Relaxed point defects in Ba5B3O9Cl (C2221)

Each is one defect in a periodic cell, named by the atoms that it adds and removes. Nearby atoms may have rearranged, and its site needn't be the most stable one. Unless it was free, the lattice is the bulk crystal's, which may come from another functional.

O in place of one Cl atom (B12Ba20Cl3O37, charge -1), loosely relaxed in r2SCAN:
72
Lattice="-10.4912 0 0 -5.2456 -7.4585 7.9139 -5.2456 7.4585 7.9139" pbc="T T T"
Ba -8.173 -0.028 0.21
O -3.289 -0.003 1.242
O -10.422 -0.53 1.917
O -7.192 0.006 2.724
O -11.741 2.331 3.021
Ba -9.109 1.872 3.46
B -12.542 3.189 3.739
O -3.392 -2.851 3.835
Ba -12.878 -0.003 3.802
O -6.759 3.107 3.873
O -6.835 -3.076 3.963
Ba -9.224 -1.839 4.013
B -6.551 0.029 3.953
O -5.159 0.019 3.977
O -3.373 2.842 4.021
B -12.557 -3.147 4.15
O -11.786 -2.228 4.827
O -7.26 0.054 5.133
Ba -10.507 -5.338 5.928
Ba -5.286 -2.05 5.881
Cl -10.501 0.702 5.925
Ba -5.234 2.141 5.946
Ba -10.461 5.415 5.991
O -13.681 0.039 6.717
O -9.181 -2.288 6.798
O -14.44 5.194 7.011
Ba -11.848 -1.916 7.378
B -8.428 -3.153 7.566
O -14.188 -3.039 7.697
B -13.668 4.295 7.711
Ba -7.977 -0.049 7.837
Ba -6.511 5.615 7.829
O -10.572 -7.442 7.905
B -9.181 -7.436 7.927
O -12.358 -4.608 7.854
O -7.113 -2.821 7.923
B -14.387 -0.037 7.899
O -5.293 -0.048 7.866
O -7.078 2.799 7.923
O -8.91 4.376 7.894
O -8.973 -4.358 7.991
O -12.347 4.604 8.033
B -13.679 -4.252 8.125
O -14.214 3.075 8.068
B -8.409 3.122 8.194
Ba -6.623 -5.605 8.42
Ba -11.906 1.87 8.39
O -9.228 2.186 8.803
O -14.489 -5.083 8.863
O -13.757 -0.07 9.136
Ba -10.495 -5.379 9.886
Ba -15.724 -2.171 9.884
Cl -10.486 -0.766 9.892
Ba -15.732 1.956 9.89
Ba -10.492 5.367 9.884
O -7.207 -0.066 10.62
O -11.747 2.19 10.98
Ba -9.066 1.867 11.396
B -12.574 3.123 11.584
O -17.25 3.091 11.72
O -13.862 -2.811 11.857
B -17.078 -0.038 11.862
O -15.68 -0.049 11.903
Ba -13.001 -0.048 11.95
O -13.902 2.792 11.859
O -17.271 -3.051 12.054
B -12.547 -3.145 12.211
Ba -9.13 -1.918 12.381
O -11.792 -2.28 12.974
O -17.789 0.036 13.038
Cl -10.47 0.709 13.851
O -13.719 0.048 14.658

O in place of one Ba atom (B12Ba19Cl4O37, charge -2), loosely relaxed in r2SCAN:
72
Lattice="-10.4912 0 0 -5.2456 -7.4585 7.9139 -5.2456 7.4585 7.9139" pbc="T T T"
Ba -7.958 -0.036 0.071
O -5.263 0.019 0.057
O -3.162 0.022 1.198
Cl -10.472 -0.688 2.026
O -7.307 0.05 2.83
O -11.823 2.182 3.074
Ba -9.182 2.18 3.5
O -3.289 -2.724 3.816
O -6.7 -3.069 3.932
B -12.574 3.02 3.871
O -6.729 3.122 3.897
Ba -12.99 -0.007 3.97
B -6.593 0.05 4.011
O -5.196 0.033 3.95
O -3.455 2.77 4.001
B -12.489 -3.086 4.215
Ba -9.011 -1.865 4.459
O -12.014 4.064 4.546
O -11.714 -2.205 4.938
O -7.204 0.041 5.25
Ba -10.515 -5.37 5.944
Cl -10.421 0.724 5.946
Ba -10.444 5.464 5.918
Ba -5.215 -1.961 5.959
Ba -5.234 2.174 5.967
O -13.712 0.014 6.669
O -7.332 -3.269 6.857
O -14.45 5.25 7.02
O -9.412 -2.132 7.08
O -14.159 -3.463 7.25
B -8.69 -3.209 7.428
Ba -12.016 -1.93 7.531
Ba -6.65 5.607 7.502
B -13.672 4.359 7.727
B -9.113 -7.414 7.925
O -12.264 -4.732 7.936
B -14.367 0.108 7.903
O -5.25 0.235 7.886
O -7.1 2.866 7.912
O -8.982 4.373 7.851
B -13.638 -4.472 8.003
O -9.106 -4.321 8.059
O -6.82 -2.603 8.126
Ba -7.896 -0.02 8.079
O -14.187 3.121 8.052
O -12.37 4.704 8.097
B -8.425 3.161 8.228
Ba -6.574 -5.33 8.406
Ba -11.83 1.99 8.354
O -14.415 -5.265 8.825
O -9.184 2.26 8.945
O -13.632 0.118 9.068
Ba -10.497 -5.415 9.942
Cl -10.488 -0.703 9.936
Ba -15.704 2.032 9.934
Ba -10.443 5.408 9.899
O -7.331 0.141 10.778
O -11.788 2.183 10.953
Ba -9.132 2.017 11.542
B -12.522 3.153 11.609
Ba -13.053 -0.066 11.812
O -17.236 3.125 11.811
B -17.077 0.081 11.93
O -15.694 0.166 11.93
O -13.841 2.888 11.989
O -13.77 -2.779 12.149
B -12.437 -3.116 12.27
Ba -8.976 -1.925 12.333
O -11.565 -2.236 12.873
O -17.707 0.001 13.176
Cl -10.501 0.664 13.909
O -13.734 0.063 14.607

O in place of one Ba atom (B12Ba19Cl4O37, charge -1, atomic moments summing to 0.9 μB), loosely relaxed in r2SCAN:
72
Lattice="-10.4912 0 0 -5.2456 -7.4585 7.9139 -5.2456 7.4585 7.9139" pbc="T T T"
Ba -7.956 -0.054 0.062
O -5.266 0.019 0.057
O -3.172 0.039 1.208
Cl -10.47 -0.668 2.025
O -7.3 0.064 2.819
O -11.803 2.204 3.073
Ba -9.153 2.142 3.524
O -3.291 -2.724 3.832
O -6.708 -3.063 3.942
B -12.572 3.019 3.868
O -6.724 3.129 3.894
Ba -12.999 -0.031 3.976
O -5.195 0.035 3.952
B -6.592 0.057 4.006
O -3.443 2.768 3.972
B -12.491 -3.092 4.224
Ba -9.016 -1.852 4.456
O -12.024 4.046 4.57
O -11.712 -2.214 4.946
O -7.213 0.054 5.238
Ba -10.521 -5.384 5.926
Ba -5.214 -1.948 5.945
Cl -10.436 0.714 5.942
Ba -10.44 5.476 5.931
Ba -5.243 2.165 5.982
O -13.716 0.005 6.665
O -7.332 -3.259 6.875
O -14.458 5.235 7.002
O -9.413 -2.132 7.086
O -14.152 -3.481 7.244
B -8.701 -3.213 7.428
Ba -12.014 -1.901 7.539
Ba -6.653 5.6 7.515
B -13.675 4.352 7.715
B -9.116 -7.409 7.93
O -12.273 -4.734 7.942
B -14.367 0.107 7.9
O -5.249 0.235 7.887
O -7.098 2.87 7.905
O -8.98 4.378 7.857
B -13.64 -4.479 8.012
O -14.186 3.115 8.045
O -9.108 -4.326 8.056
O -6.776 -2.609 8.116
Ba -7.889 -0.016 8.082
O -12.377 4.707 8.085
B -8.421 3.165 8.225
Ba -11.824 1.991 8.343
Ba -6.577 -5.349 8.386
O -14.419 -5.254 8.835
O -9.179 2.262 8.941
O -13.631 0.12 9.064
Ba -10.511 -5.431 9.948
Cl -10.493 -0.691 9.936
Ba -15.714 2.04 9.926
Ba -10.443 5.408 9.904
O -7.332 0.134 10.783
O -11.789 2.197 10.957
Ba -9.121 2.025 11.53
B -12.527 3.159 11.616
Ba -13.059 -0.056 11.801
O -17.242 3.121 11.816
B -17.074 0.075 11.932
O -15.693 0.163 11.928
O -13.843 2.889 11.993
O -13.768 -2.782 12.155
B -12.436 -3.113 12.267
Ba -8.98 -1.903 12.324
O -11.567 -2.231 12.865
O -17.702 -0.016 13.179
Cl -10.495 0.659 13.915
O -13.728 0.068 14.617

O in place of one Ba atom (B12Ba19Cl4O37, charge -3, atomic moments summing to 0.9 μB), loosely relaxed in r2SCAN:
72
Lattice="-10.4912 0 0 -5.2456 -7.4585 7.9139 -5.2456 7.4585 7.9139" pbc="T T T"
Ba -7.943 -0.009 0.059
O -3.154 0.003 1.21
Cl -10.438 -0.712 2.074
O -7.266 0.084 2.797
O -11.828 2.159 3.081
Ba -9.169 2.156 3.478
O -6.705 -3.067 3.772
O -3.269 -2.745 3.816
B -12.561 2.998 3.888
O -6.72 3.127 3.909
Ba -12.989 -0.037 4.004
B -6.586 0.045 3.996
O -5.19 -0.016 3.978
O -3.436 2.737 4.075
B -12.473 -3.099 4.24
O -11.994 4.065 4.526
Ba -8.995 -1.93 4.551
O -11.712 -2.212 4.967
O -7.226 0.059 5.221
Cl -10.432 0.77 5.943
Ba -10.435 5.487 5.899
Ba -10.321 -5.232 6.006
Ba -5.395 -2.061 6.016
Ba -5.257 2.121 5.981
O -7.601 -3.613 6.407
O -13.706 -0.025 6.691
O -14.434 5.263 7.014
O -9.363 -2.052 7.104
O -14.195 -3.419 7.299
B -8.48 -3.098 7.547
Ba -6.611 5.626 7.519
Ba -11.936 -1.959 7.563
B -13.658 4.357 7.704
O -8.953 4.406 7.816
O -10.482 -7.413 7.95
B -9.088 -7.403 7.93
O -12.289 -4.729 7.896
B -14.379 0.056 7.91
O -5.268 0.161 7.878
O -7.094 2.881 7.912
B -13.661 -4.46 8
O -14.185 3.12 8.022
Ba -7.932 -0.021 8.103
O -12.346 4.685 8.058
O -9.135 -4.188 8.235
O -7.217 -2.622 8.213
B -8.417 3.193 8.217
Ba -6.641 -5.275 8.371
Ba -11.846 1.966 8.358
O -14.432 -5.265 8.816
O -9.194 2.32 8.95
O -13.663 0.106 9.09
Ba -10.471 -5.397 9.949
Ba -15.726 2.009 9.926
Ba -10.406 5.427 9.876
Cl -10.495 -0.664 9.977
O -7.304 0.187 10.816
O -11.733 2.138 10.95
B -12.515 3.146 11.486
Ba -9.111 2.023 11.554
Ba -13.05 -0.049 11.815
O -13.857 2.88 11.753
O -17.207 3.114 11.857
B -17.065 0.118 11.984
O -15.682 0.216 11.999
O -13.767 -2.775 12.126
B -12.436 -3.11 12.272
Ba -8.965 -1.932 12.326
O -11.57 -2.225 12.88
O -17.714 -0.031 13.207
Cl -10.478 0.671 13.918
O -13.686 0.099 14.623

O in place of one B atom (B11Ba20Cl4O37, charge +1), loosely relaxed in r2SCAN:
72
Lattice="-10.4912 0 0 -5.2456 -7.4585 7.9139 -5.2456 7.4585 7.9139" pbc="T T T"
B -3.936 0.005 0.007
O -3.284 -0.017 1.228
Cl -10.471 -0.58 1.945
O -7.244 0.029 2.724
O -11.715 2.264 2.954
Ba -9.055 1.957 3.557
B -12.509 3.118 3.692
O -3.375 -2.816 3.93
B -6.59 0.019 3.942
O -6.729 3.114 3.871
O -6.775 -3.096 4.038
Ba -12.996 -0.004 3.95
O -5.194 -0.008 3.962
O -3.337 2.771 3.998
B -12.535 -3.13 4.218
Ba -9.104 -1.925 4.344
O -11.746 -2.232 4.909
O -7.271 0.04 5.145
Ba -10.444 -5.398 5.865
Ba -5.311 -2.015 5.883
Cl -10.496 0.729 5.929
Ba -10.468 5.386 5.946
Ba -5.225 2.117 5.95
O -13.736 -0.044 6.698
O -9.203 -2.162 6.932
O -14.482 5.169 6.963
Ba -11.823 -1.88 7.478
Ba -6.646 5.536 7.488
B -8.484 -3.091 7.65
O -13.851 -4.488 7.714
B -13.695 4.29 7.678
O -14.196 -3.108 7.832
O -8.97 4.354 7.814
O -12.39 -4.627 7.867
B -14.398 -0.046 7.913
Ba -7.97 0.025 7.919
O -5.303 -0.034 7.914
O -7.115 2.806 7.851
Ba -13.204 7.351 7.882
O -9.098 -4.285 8.009
O -7.148 -2.844 7.978
O -14.216 3.065 8.045
O -12.379 4.634 8.002
B -8.438 3.127 8.173
Ba -6.78 -5.547 8.307
Ba -11.885 1.923 8.392
O -14.49 -5.189 8.772
O -9.219 2.234 8.873
O -13.725 -0.084 9.119
Ba -10.468 -5.431 9.95
Cl -10.466 -0.681 9.896
Ba -15.742 2.015 9.888
Ba -10.469 5.325 9.896
Ba -15.791 -2.108 9.954
O -7.247 -0.063 10.673
O -11.745 2.218 10.948
Ba -9.087 1.913 11.453
B -12.537 3.122 11.618
O -13.859 -2.829 11.818
O -17.24 3.109 11.76
B -17.076 -0.024 11.885
O -15.678 -0.027 11.882
Ba -12.997 -0.019 11.859
O -13.861 2.799 11.931
O -17.238 -3.122 12.011
B -12.528 -3.124 12.135
Ba -9.094 -1.955 12.307
O -11.761 -2.215 12.829
O -17.743 0.014 13.094
Cl -10.482 0.682 13.884
O -13.736 0.056 14.637
O -15.818 0.004 15.817

O in place of one B atom (B11Ba20Cl4O37, charge -3), loosely relaxed in r2SCAN:
72
Lattice="-10.4912 0 0 -5.2456 -7.4585 7.9139 -5.2456 7.4585 7.9139" pbc="T T T"
O -3.202 -0.051 1.716
Ba -5.24 1.733 1.922
Cl -10.527 -0.829 2.059
O -7.319 -0.099 2.878
O -11.709 2.288 3.12
Ba -9.111 1.895 3.53
O -6.75 3.037 3.844
B -12.497 3.149 3.841
O -6.667 -3.113 4.039
O -3.332 -2.872 4.04
B -6.641 -0.064 4.08
O -5.252 -0.05 4.102
Ba -12.952 0.003 4.08
O -3.305 2.797 4.211
B -12.489 -3.17 4.313
Ba -9.071 -2.045 4.423
O -11.709 -2.279 5.015
O -7.314 -0.029 5.285
Ba -5.266 2.09 5.935
Ba -5.253 -2.131 5.967
Cl -10.445 0.684 6.013
Ba -10.527 5.596 6.066
Ba -10.557 -5.58 6.152
O -13.706 -0.087 6.752
O -9.204 -2.213 6.994
O -14.625 5.106 6.988
Ba -6.78 5.638 7.454
Ba -11.88 -2.049 7.56
B -13.768 4.218 7.61
B -8.504 -3.091 7.799
O -7.1 2.824 7.819
O -9.005 4.291 7.75
O -12.495 -4.702 7.926
O -14.277 -3.103 7.874
B -14.392 -0.059 7.944
O -5.294 -0.053 7.927
Ba -7.954 -0.033 7.93
O -14.244 2.961 7.941
O -12.449 4.562 7.87
O -10.982 7.395 7.902
Ba -13.405 7.377 7.994
O -7.163 -2.835 8.075
B -8.427 3.096 8.14
B -13.809 -4.363 8.225
O -9.153 -4.188 8.31
Ba -6.955 -5.742 8.4
Ba -11.888 1.952 8.379
O -14.638 -5.231 8.897
O -9.162 2.193 8.87
O -13.733 -0.043 9.156
Ba -10.31 5.593 9.795
Ba -15.778 -2.21 9.942
Cl -10.441 -0.687 9.888
Ba -15.748 2.034 9.882
O -7.236 -0.048 10.592
O -11.611 2.216 10.911
O -13.822 3.012 11.337
B -12.451 3.187 11.42
Ba -9.053 1.933 11.475
O -13.849 -2.877 11.744
B -17.096 -0.025 11.823
Ba -12.961 0.019 11.789
O -17.19 3.081 11.824
O -15.704 -0.017 11.863
B -12.535 -3.188 12.088
O -17.248 -3.053 12.085
Ba -9.124 -1.973 12.34
O -11.77 -2.282 12.792
O -17.817 0.001 12.997
O -13.283 1.518 13.836
Cl -10.398 0.634 13.873
O -13.549 0.135 14.356

O in place of one B atom (B11Ba20Cl4O37, charge -2, atomic moments summing to 0.9 μB), loosely relaxed in r2SCAN:
72
Lattice="-10.4912 0 0 -5.2456 -7.4585 7.9139 -5.2456 7.4585 7.9139" pbc="T T T"
Ba -8.073 -0.023 0.029
O -3.183 -0.027 1.719
Ba -5.18 1.787 1.928
Cl -10.462 -0.757 2.047
O -7.233 -0.066 2.809
O -11.681 2.293 3.143
Ba -9.06 1.905 3.53
O -6.711 3.069 3.842
B -12.502 3.153 3.83
O -6.697 -3.155 4.038
O -3.358 -2.845 4.009
B -6.597 -0.036 4.038
Ba -12.942 0 4.08
O -5.211 -0.038 4.102
O -3.315 2.793 4.17
B -12.522 -3.18 4.265
Ba -9.061 -2.003 4.406
O -11.708 -2.336 4.989
O -7.309 0.008 5.221
Ba -5.263 -2.124 5.947
Ba -5.241 2.091 5.934
Ba -10.603 -5.415 6.018
Cl -10.439 0.687 6.002
Ba -10.526 5.512 6.026
O -13.696 -0.036 6.756
O -9.193 -2.204 6.968
O -14.558 5.172 6.998
Ba -11.874 -2.015 7.543
Ba -6.716 5.544 7.534
B -8.482 -3.099 7.744
B -13.737 4.282 7.66
O -7.11 2.799 7.849
O -9 4.285 7.758
O -12.48 -4.689 7.868
O -14.265 -3.086 7.855
B -14.394 -0.049 7.94
Ba -7.963 -0.024 7.927
O -5.295 -0.049 7.913
O -12.417 4.611 7.947
O -7.146 -2.839 8.045
O -14.244 3.039 8.001
B -13.788 -4.343 8.197
O -9.114 -4.23 8.199
B -8.443 3.083 8.153
Ba -11.884 1.954 8.363
Ba -6.887 -5.718 8.49
O -14.599 -5.214 8.887
O -9.197 2.187 8.873
O -13.744 -0.051 9.159
Ba -10.286 5.592 9.804
Ba -15.785 -2.21 9.934
Cl -10.464 -0.7 9.887
Ba -15.744 2.016 9.893
O -7.252 -0.047 10.599
O -11.733 2.159 10.924
Ba -9.118 1.926 11.461
B -12.526 3.127 11.513
O -13.897 2.919 11.626
O -13.836 -2.87 11.744
Ba -13.023 -0.064 11.75
O -17.258 3.068 11.743
B -17.124 -0.013 11.834
O -15.729 -0.017 11.887
B -12.523 -3.178 12.111
O -17.276 -3.04 12.064
Ba -9.154 -1.967 12.344
O -11.79 -2.276 12.857
O -17.854 0.043 13.003
Cl -10.471 0.645 13.906
O -13.378 1.214 14.016
O -13.688 -0.081 14.432
O -16.09 0.013 15.688

Cl in place of one O atom (B12Ba20Cl5O35, charge +1), loosely relaxed in r2SCAN:
72
Lattice="-10.4912 0 0 -5.2456 -7.4585 7.9139 -5.2456 7.4585 7.9139" pbc="T T T"
O -3.205 -0.035 1.174
Cl -10.485 -0.76 1.997
O -7.196 -0.051 2.713
O -11.74 2.191 3.01
Ba -9.105 1.7 3.48
B -12.504 3.107 3.702
O -3.372 -2.81 3.881
B -6.564 -0.029 3.946
O -6.648 2.933 3.896
Ba -12.987 -0.03 3.955
O -5.172 -0.033 3.978
O -3.34 2.81 4.028
O -6.758 -3.068 4.076
B -12.545 -3.121 4.222
Ba -9.127 -1.98 4.433
O -11.793 -2.237 4.962
O -7.273 0.004 5.133
Ba -10.534 -5.31 5.946
Ba -5.215 -2.07 5.917
Cl -10.538 0.684 5.942
Ba -5.138 2.039 5.986
Ba -10.659 5.469 6.048
O -13.738 0.046 6.737
O -9.323 -2.228 6.993
O -14.443 5.259 6.958
Ba -11.951 -1.933 7.527
Ba -6.649 5.529 7.514
B -8.504 -3.128 7.631
B -13.7 4.362 7.69
O -8.998 4.367 7.739
Ba -8.048 0.053 7.83
O -7.141 2.822 7.784
Ba -13.232 -7.439 7.931
O -10.527 -7.44 7.908
O -12.386 -4.63 7.914
O -14.296 -3.136 7.855
O -7.172 -2.794 7.88
B -14.42 0.019 7.939
O -5.33 0.029 7.899
O -8.986 -4.37 7.997
O -12.378 4.664 8.028
O -14.248 3.146 8.055
B -8.464 3.144 8.106
B -13.725 -4.346 8.207
Ba -6.633 -5.52 8.339
Ba -11.912 1.937 8.353
O -9.237 2.256 8.825
O -14.484 -5.287 8.873
O -13.781 0.006 9.159
Ba -16.01 -1.993 9.739
Ba -10.403 -5.49 9.858
Cl -10.51 -0.683 9.942
Ba -15.764 2.085 9.89
Ba -10.479 5.328 9.905
O -7.263 0.001 10.676
O -11.733 2.289 10.909
Ba -9.086 1.951 11.409
B -12.52 3.168 11.621
Cl -13.966 -2.781 11.675
O -17.238 3.127 11.757
B -17.061 0.054 11.879
O -15.677 0.051 11.869
Ba -12.988 0.168 11.897
O -13.836 2.813 11.948
O -17.206 -3.118 11.95
B -12.095 -3.302 12.194
Ba -8.972 -1.877 12.295
O -11.552 -2.314 12.828
O -17.725 0.082 13.096
Cl -10.482 0.681 13.835
O -13.728 -0.022 14.578
B -14.375 -0.015 15.796

Cl in place of one Ba atom (B12Ba19Cl5O36, charge -1), loosely relaxed in r2SCAN:
72
Lattice="-10.4912 0 0 -5.2456 -7.4585 7.9139 -5.2456 7.4585 7.9139" pbc="T T T"
O -3.274 -0.008 1.223
Cl -10.491 -0.578 1.97
O -7.22 -0.01 2.716
O -11.789 2.249 2.98
Ba -9.07 1.942 3.546
B -12.556 3.121 3.724
O -3.255 -2.853 3.75
O -6.719 3.132 3.843
B -6.569 -0.005 3.938
B -12.414 -3.078 3.995
O -6.621 -3.092 4.001
Ba -12.992 0.048 3.952
O -5.174 0.003 3.958
O -3.385 2.786 4.048
Ba -9.004 -2.023 4.302
O -11.669 -2.275 4.797
O -7.254 -0.015 5.134
Ba -10.439 -5.403 5.836
Ba -5.24 -2.058 5.921
Ba -10.5 5.402 5.929
Cl -10.534 0.703 5.951
Ba -5.295 2.061 6.012
O -13.711 0.127 6.689
O -9.205 -2.212 6.902
O -14.557 5.19 7.05
O -7.492 2.711 7.283
Ba -11.876 -1.941 7.426
Ba -6.737 5.443 7.546
B -8.451 -3.126 7.605
O -14.21 -3.134 7.718
O -12.353 -4.67 7.805
B -13.815 4.38 7.849
O -9.116 4.369 7.846
Ba -13.238 -7.41 7.891
O -7.114 -2.845 7.904
O -5.273 -0.157 7.856
B -14.383 -0.075 7.901
Ba -7.929 0.014 7.933
B -9.169 7.452 7.913
O -9.02 -4.325 8.008
B -8.639 3.068 7.954
B -13.674 -4.336 8.127
O -12.483 4.604 8.097
Ba -6.668 -5.529 8.294
O -14.409 3.177 8.357
Ba -12.013 1.874 8.455
O -9.318 2.177 8.767
O -14.443 -5.207 8.87
O -13.658 -0.26 9.058
Ba -10.495 -5.392 9.882
Ba -15.737 -2.058 9.887
Cl -10.494 -0.761 9.877
Cl -15.742 3.266 9.885
Ba -10.489 5.366 9.87
O -7.328 -0.257 10.705
O -11.669 2.177 10.993
Ba -8.975 1.87 11.306
O -17.069 3.176 11.395
Ba -13.059 0.012 11.836
B -12.348 3.067 11.806
O -13.868 -2.843 11.86
O -15.712 -0.153 11.906
B -17.093 -0.07 11.861
O -17.264 -3.135 12.044
B -12.532 -3.127 12.158
Ba -9.103 -1.941 12.345
O -13.496 2.712 12.477
O -11.776 -2.212 12.86
O -17.765 0.136 13.074
Cl -10.453 0.71 13.814
O -13.73 -0.017 14.632
O -15.81 0.003 15.805

Cl in place of one Ba atom (B12Ba19Cl5O36, charge -3), loosely relaxed in r2SCAN:
72
Lattice="-10.4912 0 0 -5.2456 -7.4585 7.9139 -5.2456 7.4585 7.9139" pbc="T T T"
O -3.258 0.012 1.225
Cl -10.476 -0.502 1.939
O -7.222 -0.005 2.672
O -11.728 2.284 2.947
Ba -9.058 1.932 3.558
B -12.533 3.148 3.655
O -3.383 -2.635 3.803
B -6.607 -0.044 3.912
Ba -12.997 0.056 3.915
O -3.388 2.845 3.854
O -6.698 3.122 3.856
O -6.692 -3.067 3.954
O -5.214 -0.008 3.96
Ba -9.146 -2.104 4.205
B -12.743 -2.992 4.543
O -11.745 -2.063 4.779
O -7.33 -0.097 5.079
O -12.696 -4.207 5.163
Ba -10.479 -5.415 5.811
Ba -5.221 -2.132 5.903
Cl -10.537 0.727 5.949
Ba -10.455 5.383 5.945
Ba -5.274 1.977 5.958
O -13.735 -0.083 6.628
O -9.196 -2.247 6.833
O -14.443 5.405 7.049
O -7.533 2.653 7.14
O -13.85 3.11 7.194
Ba -11.878 -2.03 7.398
B -13.554 4.415 7.436
B -8.457 -3.154 7.56
Ba -6.589 5.325 7.614
O -14.233 -3.109 7.842
O -5.281 -0.207 7.839
Ba -13.196 -7.367 7.895
O -9.025 -4.357 7.943
O -7.133 -2.866 7.905
B -14.384 -0.152 7.859
Ba -7.927 -0.013 7.871
B -8.613 3.044 7.901
O -9.029 4.368 7.871
O -12.328 4.777 8.007
O -12.344 -4.595 8.162
Ba -6.661 -5.546 8.275
B -13.699 -4.304 8.279
Ba -12.001 1.883 8.419
O -9.283 2.157 8.722
O -14.535 -5.218 8.885
O -13.658 -0.238 9.03
Ba -10.466 -5.403 9.877
Ba -15.734 -2.074 9.89
Cl -10.467 -0.785 9.856
Ba -10.482 5.392 9.861
Cl -16.248 3.29 10.122
O -7.298 -0.283 10.711
O -11.622 2.197 10.985
Ba -8.836 1.972 11.303
O -13.834 -2.844 11.84
Ba -13.012 -0.001 11.843
B -12.344 3.069 11.779
O -15.67 -0.186 11.896
B -17.056 -0.137 11.87
O -17.239 -3.131 12.046
B -12.505 -3.136 12.165
Ba -9.091 -1.959 12.358
O -13.482 2.668 12.452
O -11.756 -2.228 12.882
O -17.706 0.008 13.093
Cl -10.414 0.775 13.739
O -13.621 -0.08 14.646
O -15.746 0.046 15.747
B -14.353 -0.007 15.807

Cl in place of one Ba atom (B12Ba19Cl5O36, charge -2, atomic moments summing to 0.9 μB), relaxed in r2SCAN:
72
Lattice="-10.4912 0 0 -5.2456 -7.4585 7.9139 -5.2456 7.4585 7.9139" pbc="T T T"
O -3.256 -0.005 1.254
Cl -10.491 -0.531 1.968
O -7.238 -0.008 2.683
O -11.771 2.266 2.965
Ba -9.079 1.936 3.557
B -12.55 3.132 3.699
O -6.72 3.13 3.817
O -3.38 -2.786 3.869
B -6.616 -0.034 3.917
Ba -13.021 0.062 3.942
O -6.704 -3.06 3.962
O -5.22 -0.012 3.954
O -3.392 2.814 3.978
B -12.567 -3.055 4.266
Ba -9.129 -2.085 4.29
O -11.787 -2.086 4.843
O -7.325 -0.065 5.096
Ba -10.421 -5.458 5.881
Ba -5.269 -2.078 5.905
Ba -10.469 5.379 5.944
Cl -10.546 0.754 5.968
Ba -5.315 2.003 5.968
O -13.747 0.038 6.657
O -9.222 -2.227 6.908
O -14.442 5.375 7.003
O -7.522 2.679 7.214
Ba -11.894 -1.934 7.439
B -8.462 -3.128 7.622
B -13.664 4.402 7.58
Ba -6.608 5.373 7.559
O -14.222 -3.139 7.709
O -14.172 3.12 7.701
Ba -13.209 -7.397 7.905
O -12.346 -4.645 7.87
O -7.129 -2.839 7.926
O -5.3 -0.18 7.851
B -14.408 -0.107 7.877
Ba -7.942 0.008 7.91
B -8.619 3.075 7.945
O -9.034 4.397 7.887
B -9.123 7.425 7.933
O -9.02 -4.328 8.032
O -12.359 4.675 7.979
B -13.679 -4.327 8.149
Ba -6.661 -5.523 8.291
Ba -12.034 1.887 8.445
O -9.304 2.198 8.767
O -14.459 -5.193 8.883
O -13.678 -0.27 9.039
Ba -10.493 -5.411 9.881
Ba -15.737 -2.062 9.882
Cl -10.492 -0.733 9.883
Cl -15.751 3.293 9.894
Ba -10.494 5.359 9.881
O -7.308 -0.269 10.723
O -11.679 2.2 10.993
Ba -8.955 1.885 11.314
O -13.855 -2.837 11.835
B -12.365 3.076 11.816
O -15.684 -0.181 11.912
B -17.068 -0.105 11.885
Ba -13.04 0.007 11.854
O -17.251 -3.138 12.053
B -12.523 -3.128 12.141
O -17.303 3.119 12.057
Ba -9.089 -1.935 12.323
O -13.463 2.679 12.545
O -11.764 -2.227 12.854
O -17.728 0.043 13.105
Cl -10.438 0.756 13.793
O -13.659 -0.066 14.668
O -15.764 -0.011 15.807

Cl in place of one B atom (B11Ba20Cl5O36, charge -2), loosely relaxed in r2SCAN:
72
Lattice="-10.4912 0 0 -5.2456 -7.4585 7.9139 -5.2456 7.4585 7.9139" pbc="T T T"
O -5.613 -0.042 0.298
Cl -3.547 -0.118 1.009
O -1.836 -0.278 1.475
O -7.495 -0.053 2.909
O -11.769 2.26 2.953
Ba -9.187 2.008 3.539
B -12.518 3.165 3.674
O -3.403 -2.785 3.947
O -5.303 0.019 3.909
O -6.85 3.041 3.857
Ba -13.051 0.042 3.974
B -6.693 0.011 4.028
O -3.357 2.865 3.983
B -12.556 -3.074 4.266
O -6.786 -3.078 4.25
Ba -9.132 -1.918 4.545
O -11.813 -2.122 4.937
O -7.244 0.04 5.299
Cl -10.525 0.699 5.925
Ba -5.266 2.185 5.884
Ba -5.255 -1.959 5.956
Ba -10.4 5.655 5.999
Ba -10.289 -5.619 6.06
O -13.805 0.008 6.639
O -14.491 5.046 6.735
O -9.327 -2.12 7.119
Ba -6.757 5.635 7.232
Ba -11.988 -1.972 7.506
B -13.713 4.22 7.51
O -14.384 -3.2 7.829
B -8.521 -3.014 7.781
O -7.145 2.839 7.784
O -9.04 4.334 7.759
O -12.439 -4.62 7.896
B -14.416 0.049 7.879
Ba -7.972 0.083 7.94
O -5.311 0.093 7.95
O -14.186 2.966 7.867
O -12.424 4.597 7.891
Ba -13.338 7.318 7.946
O -7.188 -2.68 8.047
O -9.021 -4.251 8.135
B -8.456 3.154 8.141
Ba -6.658 -5.424 8.238
B -13.776 -4.397 8.188
Ba -11.854 1.943 8.314
O -14.515 -5.344 8.873
O -9.197 2.263 8.898
O -13.68 -0.032 9.037
Cl -15.293 5.425 9.691
Ba -10.682 -5.4 9.84
Cl -10.469 -0.608 9.794
Ba -15.755 -2.011 9.92
Ba -15.73 2.262 9.905
Ba -10.717 5.254 9.901
O -7.351 0.016 10.654
O -11.736 2.433 10.849
Ba -9.063 2.017 11.453
O -13.84 -2.771 11.665
Ba -12.955 0.035 11.723
O -15.71 0.095 11.7
B -12.548 3.195 11.666
B -17.088 0.069 11.816
O -13.85 2.823 11.949
O -17.246 3.159 11.874
O -17.186 -3.092 11.967
B -12.526 -3.115 11.983
Ba -9.021 -1.885 12.18
O -11.655 -2.219 12.535
O -17.683 0.059 13.065
Cl -10.431 0.713 13.809
O -13.715 -0.021 14.031
